Relaxed crystal structures

Sc2AgAl3 (P-6m2), relaxed in r2SCAN:
{"group": "P-6m2", "cell": {"a": 4.507, "c": 6.3}, "sites": [["Sc", "2g", 0, 0, 0.249], ["Ag", "1c", "1/3", "2/3", 0], ["Al", "1d", "1/3", "2/3", 0.5], ["Al", "1e", "2/3", "1/3", 0], ["Al", "1f", "2/3", "1/3", 0.5]]}

Sc2PdAl3 (P63/mmc), relaxed in r2SCAN:
{"group": "P6_3/mmc", "cell": {"a": 5.35, "c": 8.446}, "sites": [["Sc", "4f", "1/3", "2/3", 0.0643], ["Pd", "2a", 0, 0, 0], ["Al", "6h", 0.8315, 0.663, 0.25]]}

Sc2PdAl3 (R-3m), relaxed in r2SCAN:
{"group": "R-3m", "cell": {"a": 5.347, "c": 12.69}, "sites": [["Sc", "6c", 0, 0, 0.3752], ["Pd", "3a", 0, 0, 0], ["Al", "9d", 0.5, 0, 0.5]]}

Ce2RuAl3 (P63/mmc), relaxed in r2SCAN:
{"group": "P6_3/mmc", "cell": {"a": 5.565, "c": 8.904}, "sites": [["Ce", "4f", "1/3", "2/3", 0.0527], ["Ru", "2a", 0, 0, 0], ["Al", "6h", 0.8397, 0.6794, 0.25]]}

Sc2RhAl3 (P63/mmc), relaxed in r2SCAN:
{"group": "P6_3/mmc", "cell": {"a": 5.3, "c": 16.884}, "sites": [["Sc", "4e", 0, 0, 0.0944], ["Sc", "4f", "1/3", "2/3", 0.846], ["Rh", "4f", "1/3", "2/3", 0.1265], ["Al", "6g", 0.5, 0, 0], ["Al", "6h", 0.1666, 0.3332, 0.25]]}

Sc2RhAl3 (Cmcm), relaxed in r2SCAN:
{"group": "Cmcm", "cell": {"a": 5.302, "b": 9.021, "c": 8.575}, "sites": [["Sc", "8f", 0, 0.3317, 0.0637], ["Rh", "4c", 0, 0.835, 0.25], ["Al", "4a", 0, 0, 0], ["Al", "8g", 0.2423, 0.5885, 0.25]]}
